Relaxed point defects in Ru2AlTi3ReBiNa (I-4m2)

Each is one defect in a periodic cell, named by the atoms that it adds and removes. Nearby atoms may have rearranged, and its site needn't be the most stable one. Unless it was free, the lattice is the bulk crystal's, which may come from another functional.

One interstitial He atom (Al8Bi8HeNa8Re8Ru16Ti24), relaxed in r2SCAN with the lattice free:
73
Lattice="0 8.8183 0.0003 -8.8184 -8.8183 -0.001 -19.8399 -15.4315 16.963" pbc="T T T"
Ti -6.614 -4.409 1.387
Ti -6.614 -0.001 1.389
Ti -2.204 -0.001 1.394
Ti -2.204 4.409 1.39
Al -8.82 -6.616 1.459
Al -8.82 -2.203 1.457
Al -4.408 -2.203 1.459
Al -4.408 2.202 1.461
Re -8.818 -4.41 3.027
Ru -6.614 -2.207 3.042
Re -8.821 -0.001 3.036
Re -4.407 -0.001 3.037
Ru -6.614 2.206 3.043
Re -4.41 4.408 3.028
Ru -11.023 -6.613 3.051
Ru -11.023 -2.206 3.05
Ti -13.23 -11.032 4.351
Ti -11.022 -8.819 4.385
Ti -13.23 -6.607 4.352
Ti -8.815 -6.607 4.351
Ti -11.022 -4.409 4.376
Ti -6.613 -4.409 4.373
Ti -8.815 -2.214 4.351
Ti -6.613 -0.001 4.368
Bi -13.249 -8.82 6.269
Bi -13.238 -4.41 6.312
Bi -8.807 -4.41 6.311
Bi -8.796 -0.001 6.269
Na -11.023 -6.571 7.141
Na -11.022 -2.25 7.142
Na -15.432 -11.027 7.197
Na -15.432 -6.612 7.196
He -11.021 -8.812 8.458
Na -17.632 -13.226 9.72
Na -13.23 -4.408 9.72
Na -17.59 -8.817 9.776
Na -13.272 -8.817 9.776
Bi -19.84 -15.409 10.647
Bi -19.84 -11.042 10.646
Bi -15.431 -11.032 10.604
Bi -15.431 -6.601 10.605
Ti -19.84 -13.226 12.548
Ti -19.84 -8.817 12.531
Ti -15.43 -8.817 12.54
Ti -15.43 -4.407 12.544
Ti -22.054 -15.428 12.565
Ti -22.053 -11.024 12.564
Ti -17.628 -11.024 12.564
Ti -17.628 -6.609 12.565
Re -24.25 -19.841 13.888
Ru -22.045 -17.636 13.865
Re -24.249 -15.431 13.888
Re -19.84 -15.433 13.88
Ru -22.046 -13.227 13.874
Ru -17.634 -13.227 13.873
Re -19.84 -11.02 13.88
Ru -17.635 -8.818 13.865
Al -26.456 -19.84 15.455
Ti -24.249 -17.636 15.527
Al -26.456 -15.433 15.456
Al -22.043 -15.433 15.458
Ti -24.249 -13.227 15.529
Ti -19.84 -13.227 15.527
Al -22.043 -11.022 15.457
Ti -19.84 -8.817 15.522
Ru -26.454 -22.046 16.939
Ru -24.249 -19.841 16.939
Ru -26.454 -17.636 16.937
Ru -22.045 -17.636 16.94
Ru -24.249 -15.432 16.942
Ru -19.84 -15.432 16.94
Ru -22.045 -13.228 16.942
Ru -19.84 -11.022 16.937
